Relaxed structures: Fm-3m NbN(100) on I23 Bi12SiO20(100)

10 cells of NbN(100) on 1 of Bi12SiO20(100), with [021] along [001]; the film is strained by +2.2% and +2.2% in the plane and −0.6% along its normal. The learned potential PET-MAD placed the film on the substrate, for up to three pairs of terminations. DFT then relaxed up to 6 Å on each side of the interface, with the rest of the substrate held and the rest of the film rigid, and the same atoms of each slab alone.

The interface (48 Bi, 60 N, 60 Nb, 80 O and 4 Si atoms), relaxed in r2SCAN+rVV10:
252
Lattice="10.0701 0 0 0 10.0701 0 0 0 46.08" pbc="T T F"
O 1.05 0.925 6.719
O 9.021 9.145 6.723
Bi 1.942 2.804 7.422
Bi 8.13 7.266 7.426
O 3.871 2.192 7.494
O 6.205 7.884 7.498
Si 0.003 10.068 7.538
Bi 8.55 3.182 7.811
Bi 1.527 6.895 7.814
O 6.724 2.287 7.986
O 3.35 7.792 7.987
O 9.204 1.03 8.509
O 0.873 9.037 8.513
O 2.469 4.995 8.629
O 7.609 5.076 8.631
Bi 3.289 0.095 9.139
Bi 5.146 3.193 9.075
Bi 4.928 6.878 9.074
Bi 6.779 9.98 9.136
O 1.922 2.064 9.428
O 8.147 8.005 9.433
O 9.557 3.497 9.744
O 0.516 6.58 9.746
O 4.959 1.317 10.014
O 5.113 8.755 10.012
Bi 0.151 1.693 10.68
O 6.861 3.217 10.664
Bi 8.045 4.952 10.703
Bi 2.028 5.126 10.7
O 3.216 6.858 10.657
Bi 9.917 8.382 10.679
O 7.594 0.161 11.096
O 2.476 9.911 11.098
O 4.025 4.117 11.536
O 6.045 5.954 11.539
Bi 6.794 1.828 12.33
O 1.341 2.559 12.342
O 8.729 7.511 12.342
Bi 3.276 8.242 12.33
Si 5.035 5.035 12.475
Bi 3.276 1.828 12.621
O 8.729 2.559 12.608
O 1.341 7.511 12.608
Bi 6.794 8.242 12.621
O 5.988 4.082 13.428
O 4.082 5.988 13.428
O 2.476 0.133 13.816
O 7.594 9.937 13.816
Bi 1.828 4.889 14.234
Bi 8.242 5.181 14.234
Bi 9.924 1.759 14.303
Bi 0.146 8.312 14.303
O 3.048 3.048 14.462
O 7.022 7.022 14.462
O 5.168 1.341 14.951
O 0.133 3.695 15.034
O 9.937 6.376 15.034
O 4.902 8.729 14.951
O 8.083 1.987 15.523
O 1.987 8.083 15.523
Bi 4.889 3.276 15.683
Bi 5.181 6.794 15.683
Bi 6.863 0.146 15.752
Bi 3.207 9.924 15.752
O 7.511 4.902 16.17
O 2.559 5.168 16.17
O 0.953 0.953 16.558
O 9.117 9.117 16.558
O 3.695 2.476 17.377
Bi 8.312 3.207 17.365
Bi 1.759 6.863 17.365
O 6.376 7.594 17.377
Si 0 0 17.51
O 6.376 2.476 17.643
O 3.695 7.594 17.643
Bi 1.759 3.207 17.656
Bi 8.311 6.863 17.656
O 9.117 0.953 18.463
O 0.953 9.117 18.463
O 2.559 4.902 18.851
O 7.511 5.168 18.851
Bi 3.207 0.146 19.269
Bi 5.181 3.276 19.338
Bi 4.889 6.794 19.338
Bi 6.863 9.924 19.269
O 1.987 1.987 19.497
O 8.083 8.083 19.497
O 9.937 3.695 19.986
O 0.133 6.376 19.986
O 4.902 1.341 20.069
O 5.168 8.729 20.069
O 7.022 3.048 20.558
O 3.048 7.022 20.558
Bi 0.146 1.759 20.718
Bi 9.924 8.311 20.718
Bi 8.242 4.889 20.787
Bi 1.828 5.181 20.787
O 2.421 9.847 21.133
O 7.518 0.16 21.253
O 5.875 6.262 21.54
O 4.348 4.041 21.614
O 8.64 7.342 22.167
O 1.3 2.638 22.334
Bi 6.624 1.908 22.375
Bi 3.246 8.193 22.367
Bi 6.789 8.154 22.411
Si 5.114 5.143 22.544
Bi 3.027 1.604 22.74
O 1.326 7.435 22.723
O 8.569 2.449 22.94
O 6.342 4.518 23.415
O 4.005 5.968 23.431
O 2.031 9.948 23.693
O 9.165 9.723 24.25
O 6.365 0.313 24.424
O 7.094 7.309 24.468
Bi 9.527 1.784 24.724
O 2.787 2.399 24.736
Bi 0.766 8.347 24.663
Bi 8.042 5.391 24.881
Bi 2.004 4.334 24.983
Bi 5.511 2.167 25.546
Bi 7.435 9.113 25.679
Bi 4.659 6.481 25.802
Bi 3.078 0.205 25.968
O 7.807 2.25 26.059
O 9.419 6.554 26.239
O 0.558 3.554 26.276
O 2.623 7.37 26.273
O 3.574 4.483 26.36
O 6.604 5.294 26.371
O 5.515 8.458 26.451
N 9.643 1.311 28.022
N 0.598 8.575 28.09
N 6.758 0.371 28.21
Nb 7.782 2.252 28.202
Nb 9.722 6.577 28.177
Nb 2.346 7.432 28.221
Nb 0.417 3.366 28.276
N 8.605 4.39 28.301
N 1.514 5.43 28.304
N 4.529 6.4 28.341
Nb 1.488 0.589 28.413
Nb 4.777 1.403 28.384
N 2.549 2.486 28.408
N 5.675 3.458 28.417
Nb 3.351 4.424 28.408
Nb 6.701 5.206 28.409
Nb 5.548 8.695 28.429
N 3.58 9.491 28.405
N 7.668 7.5 28.457
Nb 8.764 9.364 28.48
Nb 9.64 1.491 30.338
Nb 6.448 0.427 30.399
N 7.625 2.369 30.417
N 9.651 6.358 30.423
N 2.538 7.58 30.424
Nb 0.484 8.406 30.372
N 1.568 0.349 30.514
N 4.534 1.573 30.539
N 0.516 3.511 30.465
N 3.642 4.318 30.505
Nb 8.484 4.437 30.502
Nb 1.701 5.493 30.513
N 6.534 5.601 30.477
Nb 4.396 6.418 30.527
N 5.601 8.38 30.51
N 8.543 9.572 30.514
Nb 2.478 2.392 30.587
Nb 5.764 3.501 30.582
Nb 7.749 7.508 30.608
Nb 3.683 9.563 30.594
N 6.676 0.468 32.632
N 9.481 1.385 32.6
Nb 3.59 4.63 32.604
Nb 6.594 5.309 32.578
Nb 9.493 6.626 32.626
N 0.637 8.507 32.635
Nb 5.458 8.649 32.615
Nb 1.486 0.64 32.674
Nb 4.597 1.218 32.701
N 2.727 2.515 32.727
Nb 7.552 2.605 32.684
Nb 0.622 3.262 32.666
N 5.442 3.37 32.732
N 8.723 4.512 32.691
N 1.452 5.394 32.698
N 4.73 6.537 32.684
Nb 2.613 7.3 32.654
N 7.388 7.424 32.74
Nb 8.622 9.307 32.694
N 3.358 9.421 32.72
N 1.538 0.432 34.827
Nb 6.572 0.432 34.827
N 4.559 1.439 34.827
Nb 9.594 1.439 34.827
Nb 2.545 2.446 34.827
N 7.58 2.446 34.827
N 0.53 3.453 34.827
Nb 5.566 3.453 34.827
N 3.551 4.46 34.827
Nb 8.587 4.46 34.827
Nb 1.538 5.467 34.827
N 6.572 5.467 34.827
Nb 4.559 6.474 34.827
N 9.594 6.474 34.827
N 2.545 7.481 34.827
Nb 7.58 7.481 34.827
Nb 0.53 8.488 34.827
N 5.566 8.488 34.827
Nb 3.551 9.495 34.827
N 8.587 9.495 34.827
N 6.578 0.438 36.98
N 9.599 1.445 36.98
N 2.55 2.452 36.98
N 5.571 3.459 36.98
N 8.592 4.466 36.98
N 1.543 5.473 36.98
N 4.564 6.48 36.98
N 7.585 7.487 36.98
N 0.536 8.494 36.98
N 3.557 9.501 36.98
Nb 1.544 0.436 37.138
Nb 4.565 1.443 37.138
Nb 7.586 2.45 37.138
Nb 0.537 3.457 37.138
Nb 3.558 4.465 37.138
Nb 6.579 5.471 37.138
Nb 9.6 6.479 37.138
Nb 2.551 7.486 37.138
Nb 5.572 8.492 37.138
Nb 8.593 9.499 37.138
Nb 6.58 0.436 39.056
Nb 9.601 1.443 39.056
Nb 2.552 2.45 39.056
Nb 5.573 3.457 39.056
Nb 8.594 4.464 39.056
Nb 1.545 5.471 39.056
Nb 4.566 6.478 39.056
Nb 7.587 7.485 39.056
Nb 0.538 8.492 39.056
Nb 3.559 9.499 39.056
N 1.548 0.438 39.32
N 4.569 1.445 39.32
N 7.59 2.452 39.32
N 0.541 3.459 39.32
N 3.562 4.466 39.32
N 6.583 5.473 39.32
N 9.604 6.48 39.32
N 2.555 7.487 39.32
N 5.576 8.494 39.32
N 8.597 9.501 39.32

The slab of I23 Bi12SiO20(100) alone (48 Bi, 80 O and 4 Si atoms), relaxed in r2SCAN+rVV10:
132
Lattice="10.0701 0 0 0 10.0701 0 0 0 33.6" pbc="T T F"
O 1.05 0.925 7.079
O 9.021 9.145 7.084
Bi 1.942 2.804 7.782
Bi 8.13 7.266 7.787
O 3.871 2.192 7.855
O 6.205 7.884 7.858
Si 0.003 10.068 7.899
Bi 8.55 3.182 8.172
Bi 1.527 6.895 8.174
O 6.724 2.287 8.347
O 3.35 7.792 8.347
O 9.204 1.03 8.869
O 0.873 9.037 8.874
O 2.469 4.995 8.99
O 7.609 5.076 8.992
Bi 5.146 3.193 9.436
Bi 4.928 6.878 9.434
Bi 3.289 0.095 9.499
Bi 6.779 9.98 9.497
O 1.922 2.064 9.789
O 8.147 8.005 9.793
O 9.557 3.497 10.104
O 0.516 6.58 10.107
O 4.959 1.317 10.374
O 5.113 8.755 10.373
Bi 0.151 1.693 11.041
O 6.861 3.217 11.024
O 3.216 6.858 11.018
Bi 9.917 8.382 11.04
Bi 8.045 4.952 11.064
Bi 2.028 5.126 11.061
O 7.594 0.161 11.457
O 2.476 9.911 11.459
O 4.025 4.117 11.896
O 6.045 5.954 11.899
Bi 6.794 1.828 12.69
O 1.341 2.559 12.703
O 8.729 7.511 12.703
Bi 3.276 8.242 12.69
Si 5.035 5.035 12.836
Bi 3.276 1.828 12.982
O 8.729 2.559 12.969
O 1.341 7.511 12.969
Bi 6.794 8.242 12.982
O 5.988 4.082 13.789
O 4.082 5.988 13.789
O 2.476 0.133 14.177
O 7.594 9.937 14.177
Bi 1.828 4.889 14.595
Bi 8.242 5.181 14.595
Bi 9.924 1.759 14.664
Bi 0.146 8.312 14.664
O 3.048 3.048 14.823
O 7.022 7.022 14.823
O 5.168 1.341 15.312
O 4.902 8.729 15.312
O 0.133 3.695 15.395
O 9.937 6.376 15.395
O 8.083 1.987 15.884
O 1.987 8.083 15.884
Bi 4.889 3.276 16.043
Bi 5.181 6.794 16.043
Bi 6.863 0.146 16.112
Bi 3.207 9.924 16.112
O 7.511 4.902 16.53
O 2.559 5.168 16.53
O 0.953 0.953 16.918
O 9.117 9.117 16.918
O 3.695 2.476 17.738
Bi 8.312 3.207 17.725
Bi 1.759 6.863 17.725
O 6.376 7.594 17.738
Si 0 0 17.871
O 6.376 2.476 18.004
Bi 1.759 3.207 18.017
Bi 8.311 6.863 18.017
O 3.695 7.594 18.004
O 9.117 0.953 18.824
O 0.953 9.117 18.824
O 2.559 4.902 19.212
O 7.511 5.168 19.212
Bi 3.207 0.146 19.63
Bi 6.863 9.924 19.63
Bi 5.181 3.276 19.699
Bi 4.889 6.794 19.699
O 1.987 1.987 19.858
O 8.083 8.083 19.858
O 9.937 3.695 20.347
O 0.133 6.376 20.347
O 4.902 1.341 20.43
O 5.168 8.729 20.43
O 7.022 3.048 20.919
O 3.048 7.022 20.919
Bi 0.146 1.759 21.078
Bi 8.242 4.889 21.147
Bi 1.828 5.181 21.147
Bi 9.924 8.311 21.078
O 7.629 0.159 21.525
O 2.441 9.91 21.525
O 3.984 4.22 22.088
O 6.086 5.848 22.087
Bi 6.822 1.754 22.738
Bi 3.249 8.315 22.738
O 1.312 2.574 22.762
O 8.76 7.495 22.762
Bi 3.253 1.92 23.048
O 8.751 2.558 23.004
Si 5.035 5.034 23.03
O 1.321 7.51 23.004
Bi 6.819 8.147 23.05
O 5.769 3.952 24.048
O 4.301 6.118 24.046
O 2.476 0.162 24.152
O 7.597 9.905 24.153
Bi 9.778 1.901 24.769
Bi 0.295 8.162 24.771
O 3.08 3.005 24.891
O 6.99 7.057 24.891
Bi 1.943 4.91 25.011
Bi 8.124 5.153 25.016
O 5.12 1.261 25.327
O 4.953 8.807 25.329
O 0.19 3.727 25.581
O 9.884 6.334 25.578
O 7.853 2.099 25.701
O 2.221 7.968 25.703
Bi 6.815 0.253 26.016
Bi 3.257 9.816 26.015
Bi 4.976 3.369 26.062
Bi 5.09 6.697 26.06
O 3.429 5.038 26.511
O 6.637 5.028 26.515

The strained slab of Fm-3m NbN(100) alone (60 N and 60 Nb atoms), relaxed in r2SCAN+rVV10:
120
Lattice="10.0701 0 0 0 10.0701 0 0 0 25.6" pbc="T T F"
N 6.851 0.776 7.197
N 9.849 1.778 7.215
N 2.835 2.789 7.177
N 5.821 3.801 7.213
N 8.876 4.8 7.19
N 1.797 5.807 7.218
N 4.849 6.818 7.178
N 7.836 7.837 7.201
N 0.822 8.825 7.183
N 3.804 9.838 7.199
Nb 1.802 0.847 7.491
Nb 4.844 1.752 7.483
Nb 7.822 2.875 7.494
Nb 0.847 3.751 7.484
Nb 3.822 4.883 7.492
Nb 6.886 5.802 7.484
Nb 9.842 6.889 7.493
Nb 2.855 7.795 7.484
Nb 5.816 8.909 7.491
Nb 8.907 9.803 7.484
Nb 6.661 0.6 9.445
Nb 2.633 2.613 9.438
Nb 8.674 4.626 9.441
Nb 4.647 6.642 9.438
Nb 0.618 8.655 9.438
N 1.83 0.509 9.522
Nb 9.971 1.692 9.489
N 4.741 1.786 9.544
N 7.871 2.522 9.527
Nb 5.944 3.703 9.485
N 0.713 3.799 9.547
N 3.843 4.537 9.524
Nb 1.917 5.721 9.488
N 6.752 5.81 9.546
N 9.885 6.552 9.526
Nb 7.952 7.73 9.48
N 2.728 7.829 9.545
N 5.857 8.565 9.525
Nb 3.932 9.752 9.479
N 8.766 9.838 9.546
N 2.84 2.691 11.648
N 8.891 4.714 11.648
N 4.856 6.724 11.649
N 0.83 8.737 11.647
N 6.88 0.687 11.652
Nb 1.65 0.76 11.669
Nb 4.966 1.852 11.738
N 9.804 1.926 11.669
Nb 7.708 2.787 11.674
Nb 0.942 3.881 11.741
N 5.77 3.931 11.667
Nb 3.662 4.788 11.671
Nb 6.978 5.885 11.74
N 1.745 5.957 11.669
Nb 9.712 6.809 11.672
Nb 2.953 7.904 11.742
N 7.788 7.961 11.663
Nb 5.692 8.826 11.674
Nb 8.996 9.919 11.74
N 3.759 9.977 11.662
N 1.736 0.61 13.839
Nb 6.771 0.61 13.839
N 4.757 1.617 13.839
Nb 9.793 1.617 13.839
Nb 2.743 2.624 13.839
N 7.779 2.624 13.839
N 0.729 3.631 13.839
Nb 5.764 3.631 13.839
N 3.75 4.638 13.839
Nb 8.786 4.638 13.839
Nb 1.736 5.645 13.839
N 6.771 5.645 13.839
Nb 4.757 6.652 13.839
N 9.793 6.652 13.839
N 2.743 7.659 13.839
Nb 7.779 7.659 13.839
Nb 0.729 8.666 13.839
N 5.764 8.666 13.839
Nb 3.75 9.673 13.839
N 8.786 9.673 13.839
N 6.777 0.616 15.992
N 9.798 1.623 15.992
N 2.749 2.63 15.992
N 5.77 3.637 15.992
N 8.791 4.644 15.992
N 1.742 5.651 15.992
N 4.763 6.658 15.992
N 7.784 7.665 15.992
N 0.735 8.672 15.992
N 3.756 9.679 15.992
Nb 1.743 0.614 16.149
Nb 4.764 1.621 16.149
Nb 7.785 2.628 16.149
Nb 0.736 3.635 16.149
Nb 3.757 4.642 16.149
Nb 6.778 5.649 16.149
Nb 9.799 6.656 16.149
Nb 2.75 7.663 16.149
Nb 5.771 8.67 16.149
Nb 8.792 9.677 16.149
Nb 6.779 0.614 18.067
Nb 9.8 1.621 18.067
Nb 2.751 2.628 18.067
Nb 5.772 3.635 18.067
Nb 8.793 4.642 18.067
Nb 1.744 5.649 18.067
Nb 4.765 6.656 18.067
Nb 7.786 7.663 18.067
Nb 0.737 8.67 18.067
Nb 3.758 9.677 18.067
N 1.747 0.615 18.331
N 4.768 1.622 18.331
N 7.789 2.629 18.331
N 0.74 3.636 18.331
N 3.761 4.643 18.331
N 6.782 5.65 18.331
N 9.803 6.657 18.331
N 2.754 7.664 18.331
N 5.775 8.671 18.331
N 8.796 9.678 18.331

The interface (48 Bi, 60 N, 60 Nb, 80 O and 4 Si atoms), relaxed in r2SCAN+rVV10:
252
Lattice="10.0701 0 0 0 10.0701 0 0 0 46.08" pbc="T T F"
O 6.629 5.035 6.945
O 3.43 5.036 6.952
Bi 3.247 0.26 7.449
Bi 5.091 3.385 7.393
Bi 4.966 6.693 7.393
Bi 6.817 9.823 7.444
O 2.206 2.104 7.77
O 7.863 7.978 7.755
O 9.871 3.733 7.893
O 0.202 6.356 7.877
O 4.95 1.27 8.116
O 5.116 8.808 8.107
Bi 8.121 4.931 8.455
Bi 1.935 5.154 8.46
O 6.984 3.032 8.589
O 3.082 7.051 8.587
Bi 0.284 1.905 8.702
Bi 9.781 8.179 8.695
O 7.598 0.174 9.315
O 2.467 9.903 9.318
O 4.301 3.952 9.424
O 5.77 6.122 9.42
Bi 6.812 1.932 10.421
Si 5.035 5.039 10.436
Bi 3.257 8.147 10.421
O 1.314 2.554 10.468
O 8.752 7.517 10.46
Bi 3.248 1.754 10.725
O 8.755 2.581 10.72
O 1.312 7.495 10.716
Bi 6.82 8.319 10.726
O 6.081 4.226 11.389
O 3.986 5.856 11.381
O 2.44 0.165 11.95
O 7.633 9.905 11.951
Bi 1.828 4.889 12.326
Bi 8.242 5.181 12.326
Bi 9.924 1.759 12.395
Bi 0.146 8.312 12.395
O 3.048 3.048 12.555
O 7.022 7.022 12.555
O 5.168 1.341 13.043
O 4.902 8.729 13.043
O 0.133 3.695 13.127
O 9.937 6.376 13.127
O 8.083 1.987 13.615
O 1.987 8.083 13.615
Bi 6.863 0.146 13.844
Bi 4.889 3.276 13.775
Bi 5.181 6.794 13.775
Bi 3.207 9.924 13.844
O 7.511 4.902 14.262
O 2.559 5.168 14.262
O 0.953 0.953 14.65
O 9.117 9.117 14.65
O 3.695 2.476 15.469
Bi 8.312 3.207 15.457
Bi 1.759 6.863 15.457
O 6.376 7.594 15.469
Si 0 0 15.603
O 6.376 2.476 15.736
Bi 1.759 3.207 15.748
Bi 8.311 6.863 15.748
O 3.695 7.594 15.736
O 9.117 0.953 16.555
O 0.953 9.117 16.555
O 2.559 4.902 16.943
O 7.511 5.168 16.943
Bi 3.207 0.146 17.361
Bi 5.181 3.276 17.43
Bi 4.889 6.794 17.43
Bi 6.863 9.924 17.361
O 1.987 1.987 17.59
O 8.083 8.083 17.59
O 9.937 3.695 18.079
O 0.133 6.376 18.079
O 4.902 1.341 18.162
O 5.168 8.729 18.162
O 7.022 3.048 18.651
O 3.048 7.022 18.651
Bi 0.146 1.759 18.81
Bi 9.924 8.311 18.81
Bi 8.242 4.889 18.879
Bi 1.828 5.181 18.879
O 7.594 0.133 19.297
O 2.476 9.937 19.297
O 4.082 4.082 19.685
O 5.988 5.988 19.685
Bi 6.794 1.828 20.492
O 1.341 2.559 20.505
O 8.729 7.511 20.505
Bi 3.276 8.242 20.492
Si 5.035 5.035 20.638
Bi 3.276 1.828 20.783
O 8.729 2.559 20.771
O 1.341 7.511 20.771
Bi 6.794 8.242 20.783
O 6.057 4.117 21.556
O 4.025 5.908 21.598
O 2.656 0.062 21.972
O 7.519 9.974 21.991
Bi 8.053 5.114 22.261
Bi 9.769 1.613 22.372
Bi 1.959 4.867 22.364
Bi 0.289 8.289 22.461
O 7.047 6.999 22.633
O 3.115 3.027 22.73
O 0.218 3.52 23.141
O 9.935 6.335 23.103
O 5.11 8.679 23.328
O 5.128 1.31 23.399
O 2.187 7.906 23.616
O 8.002 2.025 23.664
Bi 6.867 0.168 24.039
Bi 3.351 9.803 23.969
O 7.489 4.962 24.264
O 0.768 0.865 24.357
Bi 4.637 3.099 24.394
Bi 5.717 6.943 24.449
O 2.24 4.943 24.468
O 9.575 8.588 24.677
Bi 1.133 3.048 25.18
Bi 9.242 6.444 25.28
Si 0.164 9.867 25.438
Bi 2.407 6.831 25.638
Bi 7.905 3.243 25.666
O 3.184 2.474 25.902
O 7.403 7.421 25.919
O 5.906 1.534 26.056
O 4.743 8.552 26.061
O 9.024 0.545 26.211
O 1.508 9.418 26.236
Nb 5.688 1.46 27.897
N 4.912 3.538 27.938
N 1.836 4.692 27.852
N 8.729 5.413 27.89
Nb 4.868 8.63 27.881
Nb 2.899 2.728 28.039
N 5.679 6.577 28.023
N 3.779 0.549 28.097
N 0.867 1.62 28.146
Nb 7.737 7.407 28.054
N 6.789 9.556 28.099
Nb 8.616 0.424 28.177
N 7.841 2.431 28.182
Nb 10.008 3.631 28.182
Nb 6.698 4.675 28.217
Nb 3.836 5.43 28.227
Nb 0.565 6.52 28.188
N 2.759 7.666 28.199
N 9.706 8.526 28.182
Nb 1.96 9.677 28.183
Nb 1.728 4.455 30.147
N 8.951 0.483 30.213
N 5.715 1.575 30.198
N 2.893 2.525 30.206
N 9.708 3.565 30.248
Nb 4.806 3.66 30.183
Nb 8.807 5.674 30.157
N 7.661 7.61 30.216
N 4.853 8.561 30.209
N 1.631 9.648 30.211
Nb 3.743 0.412 30.333
Nb 0.863 1.718 30.305
Nb 7.76 2.369 30.323
N 6.921 4.464 30.269
N 3.634 5.649 30.27
Nb 5.743 6.449 30.26
N 0.837 6.572 30.262
Nb 2.815 7.749 30.337
Nb 9.697 8.43 30.337
Nb 6.834 9.722 30.323
Nb 8.672 0.603 32.311
Nb 1.911 9.532 32.312
Nb 5.969 1.528 32.437
Nb 2.573 2.565 32.426
N 4.725 3.416 32.396
Nb 9.974 3.448 32.424
Nb 6.608 4.625 32.443
N 1.766 4.651 32.386
Nb 3.961 5.494 32.439
N 8.782 5.464 32.386
Nb 0.572 6.665 32.438
N 5.847 6.721 32.44
Nb 8.008 7.562 32.41
Nb 4.599 8.616 32.439
N 3.823 0.652 32.48
N 0.695 1.351 32.467
N 7.854 2.701 32.466
N 2.708 7.428 32.474
N 9.885 8.776 32.479
N 6.755 9.489 32.48
Nb 3.775 0.539 34.585
N 8.81 0.539 34.585
Nb 0.754 1.546 34.585
N 5.789 1.546 34.585
N 2.768 2.553 34.585
Nb 7.803 2.553 34.585
Nb 4.782 3.56 34.585
N 9.817 3.56 34.585
Nb 1.761 4.567 34.585
N 6.796 4.567 34.585
N 3.775 5.574 34.585
Nb 8.81 5.574 34.585
N 0.754 6.581 34.585
Nb 5.789 6.581 34.585
Nb 2.768 7.588 34.585
N 7.803 7.588 34.585
N 4.782 8.595 34.585
Nb 9.817 8.595 34.585
N 1.761 9.602 34.585
Nb 6.796 9.602 34.585
N 3.78 0.533 36.737
N 0.759 1.54 36.737
N 7.809 2.547 36.737
N 4.787 3.554 36.737
N 1.766 4.561 36.737
N 8.816 5.568 36.737
N 5.794 6.575 36.737
N 2.773 7.582 36.737
N 9.822 8.589 36.737
N 6.801 9.596 36.737
Nb 8.816 0.534 36.895
Nb 5.795 1.542 36.895
Nb 2.774 2.548 36.895
Nb 9.823 3.555 36.895
Nb 6.803 4.562 36.895
Nb 3.781 5.569 36.895
Nb 0.76 6.576 36.895
Nb 7.809 7.583 36.895
Nb 4.788 8.591 36.895
Nb 1.767 9.597 36.895
Nb 3.783 0.535 38.813
Nb 0.762 1.542 38.813
Nb 7.811 2.549 38.813
Nb 4.79 3.556 38.813
Nb 1.769 4.563 38.813
Nb 8.818 5.57 38.813
Nb 5.797 6.577 38.813
Nb 2.776 7.584 38.813
Nb 9.825 8.591 38.813
Nb 6.804 9.598 38.813
N 8.821 0.533 39.077
N 5.8 1.54 39.077
N 2.779 2.547 39.077
N 9.828 3.554 39.077
N 6.807 4.561 39.077
N 3.786 5.568 39.077
N 0.765 6.575 39.077
N 7.814 7.582 39.077
N 4.793 8.589 39.077
N 1.772 9.596 39.077

The slab of I23 Bi12SiO20(100) alone (48 Bi, 80 O and 4 Si atoms), relaxed in r2SCAN+rVV10:
132
Lattice="10.0701 0 0 0 10.0701 0 0 0 33.6" pbc="T T F"
O 3.43 5.036 7.082
O 6.629 5.035 7.075
Bi 5.091 3.385 7.523
Bi 4.966 6.693 7.523
Bi 3.247 0.26 7.579
Bi 6.817 9.823 7.574
O 2.206 2.104 7.9
O 7.863 7.978 7.885
O 9.871 3.733 8.023
O 0.202 6.356 8.007
O 4.95 1.27 8.246
O 5.116 8.808 8.237
Bi 8.121 4.931 8.585
Bi 1.935 5.154 8.59
O 6.984 3.032 8.72
O 3.082 7.051 8.717
Bi 0.284 1.905 8.832
Bi 9.781 8.179 8.825
O 7.598 0.174 9.445
O 2.467 9.903 9.448
O 4.301 3.952 9.554
O 5.77 6.122 9.55
Bi 6.812 1.932 10.551
O 1.314 2.554 10.598
Si 5.035 5.039 10.566
O 8.752 7.517 10.59
Bi 3.257 8.147 10.551
O 1.312 7.495 10.845
Bi 3.248 1.754 10.855
O 8.755 2.581 10.85
Bi 6.82 8.319 10.856
O 6.081 4.226 11.519
O 3.986 5.856 11.511
O 2.44 0.165 12.08
O 7.633 9.905 12.081
Bi 9.924 1.759 12.525
Bi 1.828 4.889 12.456
Bi 8.242 5.181 12.456
Bi 0.146 8.312 12.525
O 3.048 3.048 12.685
O 7.022 7.022 12.685
O 5.168 1.341 13.174
O 4.902 8.729 13.174
O 0.133 3.695 13.257
O 9.937 6.376 13.257
O 8.083 1.987 13.745
O 1.987 8.083 13.745
Bi 4.889 3.276 13.905
Bi 5.181 6.794 13.905
Bi 6.863 0.146 13.974
Bi 3.207 9.924 13.974
O 7.511 4.902 14.392
O 2.559 5.168 14.392
O 0.953 0.953 14.78
O 9.117 9.117 14.78
O 3.695 2.476 15.6
Bi 8.312 3.207 15.587
Bi 1.759 6.863 15.587
O 6.376 7.594 15.6
Si 0 0 15.733
O 6.376 2.476 15.866
Bi 1.759 3.207 15.878
Bi 8.311 6.863 15.878
O 3.695 7.594 15.866
O 9.117 0.953 16.685
O 0.953 9.117 16.685
O 2.559 4.902 17.073
O 7.511 5.168 17.073
Bi 3.207 0.146 17.491
Bi 6.863 9.924 17.491
Bi 5.181 3.276 17.56
Bi 4.889 6.794 17.56
O 1.987 1.987 17.72
O 8.083 8.083 17.72
O 9.937 3.695 18.209
O 0.133 6.376 18.209
O 4.902 1.341 18.292
O 5.168 8.729 18.292
O 7.022 3.048 18.78
O 3.048 7.022 18.78
Bi 0.146 1.759 18.94
Bi 9.924 8.311 18.94
Bi 8.242 4.889 19.009
Bi 1.828 5.181 19.009
O 7.594 0.133 19.427
O 2.476 9.937 19.427
O 4.082 4.082 19.815
O 5.988 5.988 19.815
Bi 6.794 1.828 20.622
O 1.341 2.559 20.634
O 8.729 7.511 20.634
Bi 3.276 8.242 20.622
Si 5.035 5.035 20.768
Bi 3.276 1.828 20.913
O 8.729 2.559 20.901
O 1.341 7.511 20.901
Bi 6.794 8.242 20.913
O 6.046 4.121 21.712
O 4.024 5.948 21.712
O 2.481 0.161 22.147
O 7.591 9.907 22.148
Bi 2.036 4.951 22.54
Bi 8.034 5.118 22.538
Bi 9.92 1.7 22.552
O 3.2 3.202 22.595
O 6.87 6.866 22.594
Bi 0.151 8.369 22.553
O 5.107 1.315 23.235
O 4.965 8.754 23.234
O 0.505 3.496 23.506
O 9.565 6.573 23.505
O 8.142 2.07 23.8
O 1.929 7.998 23.801
Bi 6.779 0.084 24.1
Bi 3.293 9.985 24.099
Bi 4.926 3.191 24.175
Bi 5.145 6.878 24.173
O 7.596 5.009 24.605
O 2.475 5.058 24.608
O 0.866 1.034 24.716
O 9.205 9.033 24.717
O 3.355 2.297 25.28
O 6.717 7.771 25.279
Bi 1.53 3.176 25.422
Bi 8.542 6.891 25.421
Si 0.001 -0.001 25.692
O 6.194 2.179 25.738
O 3.878 7.893 25.738
Bi 8.117 2.796 25.804
Bi 1.956 7.274 25.805
O 9.014 0.917 26.505
O 1.058 9.152 26.506
